Relaxed structures from a DFT study of an O vacancy near the interface of amorphous Al2O3 on amorphous InGa3Zn2O8

They can include metastable forms and reference structures, such as a clean host or a free molecule. Learned potentials proposed many of the starting structures, and made any amorphous part.

A reaction's end (Al52Ga30H2In10O157Zn20), relaxed in r2SCAN:
271
Lattice="11 0 0 0 11 0 0 0 25.3497" pbc="T T T"
Ga 8.312 3.821 0.231
O 7.876 9.343 0.166
O 0.217 9.909 0.244
In 2.621 4.032 0.457
Zn 7.527 0.303 0.721
Zn 3.57 0.754 0.669
Ga 5.711 5.903 0.813
Ga 9.553 9.066 0.925
O 3.796 5.666 1.058
Ga 3.133 7.396 1.13
O 5.855 3.115 1.22
O 8.868 5.413 1.163
In 10.863 6.149 1.211
O 1.336 7.756 1.228
H 5.396 9.568 1.3
H 5.638 8.88 1.461
O 9.045 2.784 1.611
O 2.922 2.355 1.677
Zn 0.001 2.858 1.654
O 3.217 10.17 1.745
O 0.355 0.936 1.758
Zn 1.344 9.968 1.891
O 8.938 10.536 2.127
O 6.277 0.328 2.238
O 0.783 4.492 2.315
O 9.785 7.764 2.315
Ga 6.057 2.082 2.627
O 5.956 5.691 2.775
Zn 8.175 6.362 2.76
O 3.89 7.858 2.794
Ga 10.207 0.403 3.152
O 7.233 8.002 3.229
Zn 8.727 3.651 3.257
Ga 2.809 2.039 3.464
Ga 5.566 7.389 3.539
Ga 3.77 9.87 3.47
In 7.26 10.019 3.527
O 0.299 9.851 3.598
Zn 4.765 4.586 3.747
O 4.63 2.558 3.849
O 0.928 6.738 3.909
Ga 10.66 8.069 3.927
O 7.268 2.476 3.968
O 2.816 0.369 4.147
Ga 1.241 4.829 4.073
O 9.981 1.882 4.279
O 8.712 5.221 4.29
Zn 2.757 7.138 4.426
O 5.349 9.675 4.398
O 1.714 2.949 4.583
O 3.101 5.193 4.611
O 8.65 10.709 4.938
O 2.861 8.948 5.071
Zn 1.506 10.386 5.114
Ga 8.29 1.544 5.232
O 4.986 7.235 5.28
Ga 5.491 2.493 5.536
O 5.904 4.304 5.555
O 9.989 8.01 5.614
O 0.504 4.708 5.827
Zn 10.705 2.905 5.859
O 6.616 1.145 6.094
Ga 4.496 8.887 6.055
In 7.819 4.987 6.195
Zn 4.788 5.756 6.42
O 8.747 2.871 6.522
In 2.421 3.859 6.516
Zn 10.729 6.355 6.562
O 4.064 2.477 6.729
In 9.116 9.588 6.699
O 0.475 10.319 6.684
O 4.503 10.481 7.037
O 7.072 9.183 7.21
O 0.954 2.442 7.439
O 1.335 7.083 7.424
Ga 6.293 10.829 7.396
O 9.182 5.752 7.482
O 6.289 6.007 7.66
Ga 0.832 8.761 7.747
Zn 1.5 0.562 7.782
O 3.576 5.097 7.753
O 4.162 8.094 7.872
O 8.843 0.263 8.1
Ga 4.447 1.952 8.441
In 8.046 2.234 8.508
O 10.101 8.836 8.47
O 6.129 1.199 8.697
Zn 2.852 6.707 8.698
In 6.164 7.841 8.772
O 1.976 9.639 8.841
Ga 3.842 9.831 8.754
O 3.153 0.788 8.929
Ga 5.475 4.848 8.986
O 7.143 4.014 9.121
Ga 0.375 2.75 9.204
Zn 8.785 5.146 9.251
O 9.665 3.249 9.542
O 5.508 9.738 9.64
O 0.234 0.902 9.738
O 4.51 3.323 9.664
O 1.611 3.968 9.829
Ga 9.583 10.951 9.803
Ga 9.494 7.92 9.929
O 4.864 6.313 9.98
O 7.767 7.343 9.981
Zn 1.891 0.087 10.381
O 10.04 6.241 10.403
Zn 6.316 0.267 10.567
O 8.212 1.034 10.577
O 2.059 6.951 10.587
Ga 3.086 3.363 10.819
O 9.802 9.49 10.993
In 0.734 5.402 11.196
O 3.012 9.805 11.251
O 2.463 1.763 11.515
In 9.175 2.612 11.682
Zn 7.879 6.314 11.73
Ga 4.475 6.363 11.782
Ga 2.205 8.299 11.864
O 3.544 4.684 12.043
O 5.325 1.036 12.055
O 0.013 3.541 12.076
O 8.21 4.462 12.141
O 6.114 6.89 12.431
Zn 3.685 0.167 12.489
O 10.299 1.049 12.81
Ga 1.072 1.55 12.775
Ga 9.876 9.127 12.849
O 3.513 7.492 12.948
O 8.537 7.841 12.967
O 0.656 8.352 12.987
O 0.679 5.663 13.298
Ga 6.2 1.866 13.403
O 1.983 0.041 13.462
Ga 6.778 8.241 13.542
O 8.045 2.113 13.623
O 5.999 3.676 13.673
Zn 4.115 4.12 13.764
Al 7.841 4.095 13.829
O 6.598 10.037 13.77
Al 0.178 4.076 13.852
O 1.393 2.788 14.035
Al 0.739 7.088 14.273
O 9.732 10.026 14.448
Ga 9.464 0.943 14.578
O 9.553 4.032 14.591
O 7.519 5.609 14.793
Al 3.778 7.514 14.788
O 4.227 5.713 14.993
O 5.541 1.361 15.113
O 5.793 7.621 15.088
O 3.424 9.312 15.075
Al 2.052 10.476 15.108
O 2.133 6.838 15.266
O 10.373 7.29 15.335
Al 6.507 10.844 15.307
O 3.333 3.44 15.511
Al 5.898 5.797 15.617
Al 8.813 6.495 15.715
Al 1.531 2.517 15.807
Al 2.568 5.152 15.847
O 8.095 0.378 15.91
O 10.583 1.912 15.874
O 0.867 4.31 15.851
O 2.348 0.952 16.023
Al 9.993 9.001 15.958
O 0.737 9.655 16.015
O 8.304 8.214 16.079
Al 4.84 2.703 16.158
Al 9.868 3.572 16.373
O 5.864 4.134 16.475
O 5.792 9.809 16.516
Al 6.638 8.216 16.736
Al 4.126 9.361 16.722
O 8.167 2.882 16.95
O 9.059 5.193 16.93
O 4.131 7.652 17.024
O 6.745 6.377 17.178
Al 7.386 4.435 17.354
Al 8.056 1.22 17.472
O 2.669 5.311 17.597
O 2.983 10.201 17.641
O 4.403 1.949 17.652
Al 1.231 9.629 17.744
O 1.651 2.578 17.751
Al 2.781 1.028 17.896
Al 2.958 6.983 18.15
O 10.276 9.125 18.071
O 10.427 3.477 18.181
O 1.494 7.966 18.223
O 6.631 0.628 18.333
Al 1.3 4.343 18.34
O 9.464 0.824 18.47
Al 0.029 1.808 18.516
O 6.951 8.549 18.462
O 1.008 0.218 18.555
O 0.226 5.735 18.585
Al 9.567 5.061 18.949
Al 7.347 6.844 18.932
Al 10.855 7.442 18.947
O 7.608 4.784 19.079
O 9.096 6.872 19.088
Al 5.227 1.567 19.203
Al 9.551 10.252 19.325
Al 6.475 10.069 19.378
O 3.486 0.947 19.66
O 4.826 9.353 19.664
O 3.545 6.805 19.786
O 6.035 2.921 20.129
O 1.993 4.245 20.069
O 6.05 6.446 20.084
O 0.584 1.896 20.227
O 8.059 10.096 20.224
Al 1.113 0.147 20.451
Al 6.247 4.703 20.509
O 5.79 0.47 20.622
O 2.234 9.736 20.599
O 9.892 4.676 20.666
O 0.301 7.488 20.666
Al 4.999 7.835 20.652
O 10.564 10.313 20.731
Al 3.906 10.5 20.68
Al 3.04 5.496 20.834
Al 1.411 3.018 21.241
O 4.473 4.631 21.437
Al 6.64 1.827 21.489
Al 0.155 5.804 21.52
Al 1.831 8.141 21.534
O 6.344 8.577 21.621
O 1.895 6.237 21.942
O 3.689 8.139 21.93
Al 7.7 9.567 21.886
O 8.327 2.329 21.963
O 7.283 4.871 22
Al 8.97 4.2 22.145
O 2.795 2.422 22.231
O 1.115 0.398 22.251
O 0.525 3.962 22.399
O 4.02 10.902 22.506
Al 10.723 10.179 22.552
Al 4.217 3.377 22.675
O 9.898 6.016 22.744
O 9.206 9.054 22.673
O 7.183 0.072 22.864
O 5.706 2.452 22.859
Al 2.58 0.807 23.045
O 0.901 8.826 23.029
Al 8.518 1.337 23.449
Al 6.661 5.711 23.433
Al 9.35 7.466 23.485
O 5.101 6.4 23.616
Al 4.243 7.894 23.555
Al 5.469 10.77 23.569
O 10.032 0.468 23.819
O 9.325 3.772 23.937
O 7.683 7.084 23.928
Al 0.095 3.95 24.075
O 5.454 9.088 24.191
O 4.077 3.458 24.428
O 2.134 0.535 24.695
O 2.908 8.06 24.714
Al 5.764 2.644 24.818
O 6.692 4.514 24.779
Al 1.06 8.418 24.788
O 5.182 0.855 24.928
O 7.612 1.886 24.873
O 0.98 5.154 25.016
O 10.31 7.684 24.964
Al 6.712 8.109 25.022
O 0.519 2.567 25.07
Al 0.405 0.757 25.174

A reaction's end (Al52Ga30H2In10O157Zn20), relaxed in r2SCAN:
271
Lattice="11 0 0 0 11 0 0 0 25.3497" pbc="T T T"
Ga 8.428 3.85 0.204
O 7.747 9.276 0.227
O 0.218 9.922 0.262
In 2.617 4.038 0.479
Zn 7.383 0.224 0.639
Zn 3.598 0.675 0.684
H 6.617 6.484 0.801
H 5.106 8.078 0.776
Ga 9.498 9.071 0.889
O 3.833 5.661 1.049
Ga 3.459 7.562 1.022
Ga 5.653 5.214 1.09
O 9.012 5.402 1.149
In 0.008 6.209 1.236
O 1.516 7.773 1.194
O 5.838 3.266 1.25
O 9.055 2.791 1.605
O 3.02 2.336 1.662
Zn 0.003 2.878 1.658
O 3.256 10.076 1.722
O 0.379 0.969 1.768
Zn 1.373 9.777 1.893
O 8.916 10.541 2.097
O 6.202 0.373 2.204
O 0.884 4.475 2.284
O 9.805 7.786 2.29
Ga 6.018 2.12 2.65
Zn 8.235 6.399 2.682
O 3.874 7.818 2.911
O 5.881 5.556 2.975
Ga 10.215 0.39 3.109
O 7.175 7.975 3.105
Zn 8.729 3.663 3.249
Ga 2.792 2.007 3.439
In 7.227 10 3.448
Ga 3.798 9.822 3.465
Ga 5.557 7.32 3.56
O 0.301 9.834 3.586
O 4.613 2.541 3.89
O 7.273 2.491 3.938
O 0.857 6.71 3.86
Ga 10.621 8.077 3.934
Zn 4.677 4.571 4.013
O 2.818 0.329 4.1
Ga 1.218 4.803 4.077
O 9.967 1.845 4.275
O 8.677 5.246 4.256
Zn 2.67 7.158 4.398
O 5.367 9.699 4.415
O 1.723 2.939 4.566
O 3.018 5.237 4.731
O 8.595 10.676 4.909
O 2.867 8.927 5.12
Zn 1.518 10.374 5.101
Ga 8.258 1.518 5.2
O 5.117 7.231 5.352
Ga 5.423 2.43 5.602
O 9.965 8.005 5.62
O 5.854 4.237 5.698
O 0.441 4.676 5.807
Zn 10.67 2.864 5.86
O 6.594 1.115 6.084
Ga 4.522 8.868 6.06
In 7.79 4.969 6.163
O 8.711 2.853 6.5
In 2.371 3.87 6.544
Zn 4.759 5.812 6.53
Zn 10.695 6.335 6.56
In 9.084 9.592 6.685
O 0.471 10.325 6.665
O 3.977 2.43 6.755
O 4.497 10.459 7.051
O 7.062 9.171 7.24
O 0.93 2.428 7.436
O 1.286 7.077 7.423
Ga 6.284 10.817 7.414
O 9.143 5.728 7.463
O 6.293 5.974 7.729
Ga 0.807 8.766 7.727
Zn 1.515 0.553 7.765
O 3.511 5.098 7.78
O 4.157 8.068 7.898
O 8.825 0.267 8.085
Ga 4.422 1.947 8.466
In 8.044 2.236 8.502
O 10.081 8.865 8.47
O 6.117 1.211 8.69
Zn 2.806 6.708 8.704
In 6.158 7.834 8.803
O 1.962 9.624 8.829
Ga 3.831 9.811 8.763
O 3.141 0.77 8.944
Ga 5.524 4.833 9.068
Ga 0.377 2.731 9.208
O 7.169 3.99 9.223
Zn 8.793 5.139 9.247
O 9.671 3.239 9.535
O 5.504 9.744 9.646
O 0.225 0.889 9.736
O 4.508 3.322 9.679
O 1.607 3.957 9.828
Ga 9.577 10.937 9.783
Ga 9.498 7.925 9.927
O 4.883 6.302 10.02
O 7.771 7.356 10.006
Zn 1.869 0.067 10.378
O 10.057 6.242 10.364
Zn 6.318 0.272 10.567
O 8.212 1.026 10.569
O 2.057 6.949 10.594
Ga 3.078 3.368 10.829
O 9.81 9.49 10.993
In 0.728 5.399 11.192
O 3.008 9.801 11.242
O 2.459 1.761 11.51
In 9.168 2.615 11.671
Zn 7.873 6.321 11.739
Ga 4.476 6.368 11.809
Ga 2.204 8.299 11.868
O 5.324 1.043 12.053
O 0.009 3.543 12.074
O 8.224 4.475 12.148
O 3.536 4.688 12.055
Zn 3.68 0.174 12.473
O 6.116 6.896 12.455
O 10.297 1.056 12.808
Ga 1.07 1.552 12.771
Ga 9.879 9.136 12.849
O 3.512 7.503 12.959
O 8.543 7.848 12.975
O 0.657 8.359 12.988
O 0.675 5.67 13.293
Ga 6.202 1.873 13.4
O 1.983 0.043 13.457
O 8.046 2.121 13.618
Ga 6.786 8.253 13.55
O 6.005 3.685 13.672
Al 0.18 4.08 13.849
Zn 4.121 4.124 13.767
Al 7.849 4.102 13.831
O 6.606 10.05 13.774
O 1.397 2.792 14.028
Al 0.74 7.093 14.27
O 9.738 10.037 14.448
Ga 9.468 0.953 14.576
O 9.557 4.035 14.591
O 7.527 5.616 14.797
Al 3.781 7.527 14.803
O 4.234 5.724 14.993
O 5.547 1.373 15.114
O 5.803 7.633 15.097
O 3.431 9.327 15.079
Al 2.057 10.487 15.105
O 2.134 6.845 15.264
O 10.38 7.301 15.338
Al 6.513 10.859 15.309
O 3.338 3.448 15.507
Al 5.905 5.808 15.618
Al 8.819 6.508 15.716
Al 1.534 2.526 15.801
O 0.869 4.318 15.836
Al 2.57 5.158 15.836
O 8.102 0.392 15.91
O 10.592 1.922 15.876
O 2.353 0.963 16.02
Al 10.001 9.014 15.957
O 0.743 9.668 16.016
O 8.312 8.228 16.081
Al 4.848 2.718 16.155
Al 9.88 3.587 16.371
O 5.873 4.147 16.479
O 5.799 9.825 16.521
Al 6.646 8.23 16.735
Al 4.132 9.379 16.726
O 8.179 2.899 16.945
O 9.074 5.208 16.93
O 4.127 7.666 17.01
O 6.758 6.388 17.179
Al 7.398 4.45 17.356
Al 8.066 1.239 17.468
O 4.409 1.968 17.649
O 2.674 5.318 17.583
O 2.986 10.218 17.643
O 1.659 2.593 17.746
Al 1.235 9.645 17.745
Al 2.786 1.046 17.891
Al 2.957 6.989 18.134
O 10.284 9.143 18.073
O 10.439 3.495 18.181
O 1.501 7.981 18.223
O 6.64 0.656 18.331
Al 1.324 4.353 18.349
O 9.473 0.845 18.467
Al 0.037 1.826 18.511
O 6.956 8.562 18.462
O 1.011 0.234 18.558
O 0.25 5.746 18.604
Al 9.584 5.074 18.943
Al 7.362 6.859 18.926
Al 10.863 7.457 18.947
O 7.629 4.787 19.084
O 9.109 6.884 19.072
Al 5.23 1.593 19.202
Al 9.561 10.274 19.323
Al 6.483 10.088 19.373
O 4.823 9.38 19.637
O 3.483 0.978 19.656
O 3.566 6.803 19.757
O 2.05 4.252 20.065
O 6.056 6.447 20.059
O 0.597 1.925 20.222
O 6.026 2.946 20.152
O 8.068 10.128 20.216
Al 1.111 0.17 20.455
Al 6.276 4.726 20.523
O 5.79 0.481 20.605
Al 5.016 7.851 20.599
O 2.237 9.758 20.605
O 9.9 4.711 20.667
O 0.289 7.519 20.668
O 10.562 10.34 20.738
Al 3.905 10.527 20.659
Al 3.06 5.529 20.844
Al 1.434 3.042 21.234
Al 6.679 1.812 21.48
O 4.499 4.711 21.527
Al 0.155 5.836 21.524
Al 1.825 8.166 21.534
O 6.383 8.573 21.555
O 1.895 6.273 21.925
O 3.721 8.121 21.883
Al 7.705 9.597 21.882
O 8.338 2.4 21.95
O 7.283 4.937 22.028
Al 8.976 4.25 22.142
O 1.106 0.435 22.249
O 2.797 2.455 22.257
O 0.558 4.003 22.382
O 4.005 10.957 22.475
Al 10.715 10.21 22.562
Al 4.23 3.387 22.683
O 9.195 9.081 22.701
O 7.217 0.169 22.793
O 5.689 2.397 22.84
O 9.895 6.025 22.76
Al 2.566 0.829 23.047
O 0.886 8.858 23.012
Al 8.573 1.433 23.456
Al 6.707 5.756 23.506
Al 9.371 7.488 23.518
Al 4.274 8.075 23.515
Al 5.486 10.949 23.501
O 10.047 0.503 23.834
O 9.383 3.713 23.909
O 5.31 6.718 23.913
O 7.744 7.089 24.03
Al 0.152 3.956 24.062
O 5.494 9.282 24.055
O 4.146 3.542 24.435
O 2.907 8.15 24.6
O 2.158 0.53 24.7
O 6.763 4.409 24.698
Al 5.826 2.678 24.772
Al 1.106 8.45 24.775
O 5.204 0.933 24.947
O 7.612 1.885 24.884
O 1.016 5.171 24.995
O 10.358 7.709 24.977
Al 6.521 8.086 24.952
O 0.578 2.584 25.075
Al 0.438 0.759 25.215

A reaction's end (Al52Ga30H2In10O157Zn20), relaxed in r2SCAN:
271
Lattice="11 0 0 0 11 0 0 0 25.3497" pbc="T T T"
O 0.223 9.95 0.195
Ga 8.391 3.833 0.28
In 2.456 3.864 0.449
Zn 7.47 0.318 0.58
H 6.044 7.257 0.554
Zn 3.701 0.611 0.67
Ga 9.472 9.101 0.836
Ga 5.427 4.845 1.012
O 3.711 5.521 0.978
H 6.503 7.632 1.028
O 8.932 5.429 1.126
Ga 3.079 7.284 1.129
O 5.758 3.015 1.171
In 10.912 6.171 1.272
O 1.323 7.81 1.293
O 3.034 2.245 1.648
O 9.035 2.785 1.649
O 3.215 10.046 1.676
O 0.338 0.936 1.771
Zn 10.956 2.833 1.784
Zn 1.328 9.954 1.904
O 8.898 10.549 2.013
O 6.182 0.281 2.09
O 0.886 4.443 2.249
O 9.74 7.815 2.27
Ga 5.988 1.986 2.66
O 5.9 5.5 2.699
Zn 8.254 6.379 2.738
O 3.916 7.747 2.71
O 7.119 7.964 2.88
Ga 10.138 0.352 3.177
Zn 8.727 3.608 3.343
Ga 2.8 1.989 3.441
Ga 5.556 7.255 3.427
Ga 3.795 9.815 3.4
In 7.234 9.971 3.393
O 0.286 9.842 3.594
O 0.861 6.686 3.784
O 7.256 2.416 3.896
O 4.617 2.51 3.867
Ga 10.635 8.069 3.897
Zn 4.758 4.555 3.964
O 2.821 0.3 4.069
Ga 1.241 4.774 4.052
O 9.948 1.905 4.248
O 8.63 5.243 4.268
O 5.378 9.644 4.316
Zn 2.674 7.12 4.377
O 1.726 2.933 4.542
O 3.059 5.228 4.631
O 8.666 10.68 4.792
O 2.929 8.886 4.99
Zn 1.557 10.325 5.106
Ga 8.245 1.503 5.21
O 5.156 7.167 5.21
Ga 5.416 2.412 5.603
O 5.855 4.227 5.616
O 9.959 7.979 5.577
O 0.455 4.694 5.774
Zn 10.627 2.907 5.888
O 6.585 1.066 6.043
Ga 4.601 8.834 5.975
In 7.779 4.995 6.207
O 8.67 2.867 6.487
In 2.367 3.869 6.55
Zn 4.763 5.812 6.47
Zn 10.703 6.337 6.553
In 9.079 9.565 6.645
O 3.961 2.414 6.737
O 0.536 10.291 6.685
O 4.502 10.437 6.963
O 7.034 9.127 7.135
O 0.892 2.465 7.426
O 1.302 7.066 7.412
Ga 6.291 10.791 7.411
O 9.171 5.735 7.491
Zn 1.493 0.613 7.708
O 6.301 5.953 7.672
O 3.564 5.088 7.766
O 4.197 8.025 7.764
Ga 0.82 8.751 7.776
O 8.758 0.239 8.038
Ga 4.385 1.917 8.454
In 8 2.235 8.493
O 10.075 8.886 8.481
Ga 3.829 9.774 8.647
O 6.083 1.192 8.672
Zn 2.834 6.715 8.68
In 6.173 7.812 8.752
O 3.097 0.714 8.885
O 2.014 9.464 8.932
Ga 5.47 4.816 9.013
Ga 0.347 2.724 9.213
O 7.131 4 9.241
Zn 8.78 5.123 9.255
O 9.633 3.222 9.536
O 5.482 9.723 9.569
O 0.212 0.859 9.699
O 4.482 3.29 9.669
Ga 9.556 10.897 9.732
O 1.595 3.96 9.807
Ga 9.486 7.917 9.927
O 4.861 6.313 9.969
O 7.755 7.355 10.008
Zn 1.848 0.004 10.339
O 10.029 6.237 10.407
Zn 6.279 0.245 10.544
O 8.185 0.982 10.549
O 2.099 6.94 10.613
Ga 3.061 3.369 10.816
O 9.804 9.474 11.006
In 0.743 5.415 11.15
O 2.979 9.833 11.334
O 2.435 1.779 11.525
In 9.101 2.58 11.636
Zn 7.863 6.302 11.727
Ga 4.447 6.378 11.758
Ga 2.189 8.308 11.875
O 10.984 3.505 11.992
O 3.524 4.693 12.044
O 5.318 1.044 12.055
O 8.252 4.469 12.202
O 6.093 6.88 12.443
Zn 3.637 0.241 12.476
O 10.267 1.099 12.85
Ga 1.041 1.607 12.775
Ga 9.86 9.11 12.845
O 3.495 7.483 12.961
O 8.53 7.816 13.013
O 0.651 8.346 13.026
O 0.62 5.643 13.297
Ga 6.184 1.877 13.399
O 1.939 0.119 13.492
Ga 6.764 8.244 13.528
O 8.024 2.129 13.668
O 5.994 3.688 13.703
Al 0.041 4.056 13.692
Zn 4.12 4.136 13.746
O 6.613 10.04 13.784
Al 7.828 4.088 13.865
O 1.264 2.855 14.1
Al 0.723 7.061 14.277
O 9.725 10.028 14.447
Ga 9.454 0.949 14.589
O 9.558 4.047 14.651
O 7.516 5.602 14.846
Al 3.758 7.505 14.767
O 4.226 5.714 15.011
O 5.54 1.375 15.128
O 5.782 7.631 15.095
O 3.366 9.305 15.071
Al 2.01 10.493 15.095
O 2.119 6.798 15.279
Al 6.517 10.868 15.303
O 10.377 7.286 15.367
O 3.325 3.421 15.494
Al 5.889 5.811 15.637
Al 8.812 6.503 15.733
O 8.101 0.389 15.938
Al 1.484 2.502 15.851
Al 2.591 5.117 15.853
Al 9.984 9.008 15.936
O 10.559 1.901 15.954
O 0.719 9.677 16.042
O 2.341 0.942 16.053
O 8.305 8.219 16.111
Al 4.839 2.713 16.166
O 0.898 4.283 16.154
Al 9.874 3.578 16.419
O 5.849 4.152 16.51
O 5.775 9.842 16.504
Al 6.616 8.243 16.724
Al 4.109 9.394 16.677
O 8.156 2.909 17.026
O 9.04 5.21 16.983
O 4.14 7.698 17.046
O 6.705 6.412 17.218
Al 7.354 4.463 17.405
Al 8.08 1.232 17.493
O 2.742 5.302 17.598
O 4.429 1.975 17.686
O 3.029 10.209 17.701
O 1.654 2.53 17.808
Al 1.242 9.655 17.755
Al 2.811 1.044 17.916
Al 2.921 6.981 18.066
O 10.296 9.147 18.131
O 10.416 3.491 18.233
Al 1.26 4.354 18.18
O 1.507 7.995 18.224
O 6.655 0.648 18.363
O 9.454 0.818 18.539
O 0.248 5.792 18.542
O 6.914 8.606 18.451
O 1.017 0.209 18.599
Al 0.031 1.815 18.551
Al 9.592 5.132 18.901
Al 7.345 6.914 18.944
Al 10.857 7.487 18.933
O 7.537 4.903 19.131
O 9.096 6.93 19.063
Al 5.268 1.633 19.256
Al 6.522 10.128 19.393
Al 9.567 10.241 19.384
O 3.523 0.962 19.69
O 3.514 6.765 19.717
O 4.983 9.338 19.949
O 1.969 4.246 20.022
O 6.057 2.998 20.178
O 0.584 1.893 20.258
O 6.13 6.642 20.276
O 8.059 9.948 20.288
Al 1.135 0.153 20.461
Al 6.285 4.784 20.583
O 9.919 4.823 20.617
Al 4.753 7.72 20.55
O 2.276 9.719 20.611
O 5.867 0.533 20.655
O 0.285 7.546 20.667
Al 3.921 10.55 20.712
Al 2.994 5.461 20.783
O 10.562 10.377 20.805
Al 1.413 3.043 21.221
Al 6.808 1.881 21.535
O 4.484 4.764 21.479
Al 0.176 5.852 21.47
Al 1.799 8.173 21.559
O 8.466 2.659 21.844
O 1.899 6.265 21.891
O 3.732 8.063 21.983
Al 7.945 9.978 22.049
Al 9.024 4.369 22.094
O 7.303 5.007 22.08
O 1.205 0.436 22.242
O 2.829 2.511 22.238
O 0.512 3.983 22.375
O 3.986 10.928 22.485
Al 10.816 10.298 22.64
O 7.61 0.578 22.659
Al 4.262 3.452 22.677
O 6.48 9.314 22.721
O 5.785 2.594 22.829
O 9.95 6.023 22.755
O 9.331 9.171 22.771
O 0.946 8.871 23.048
Al 2.621 0.903 23.067
Al 8.77 1.775 23.43
Al 9.46 7.524 23.466
Al 5.358 10.564 23.535
Al 6.773 5.772 23.567
Al 4.108 7.897 23.675
O 10.169 0.685 23.837
O 5.387 6.754 23.818
O 9.36 3.703 23.936
O 7.826 7.126 23.919
Al 0.125 4.02 24.066
Al 6.673 8.419 24.327
O 4.148 3.516 24.445
O 5.011 9.155 24.585
O 2.199 0.613 24.71
Al 5.816 2.526 24.691
O 2.726 7.777 24.685
O 5.262 0.811 24.785
Al 1.024 8.422 24.825
O 7.64 2.033 24.856
O 6.706 4.614 24.923
O 0.967 5.236 24.989
O 10.329 7.706 24.976
O 0.619 2.666 25.116
Al 0.469 0.815 25.227
O 7.805 9.432 25.309
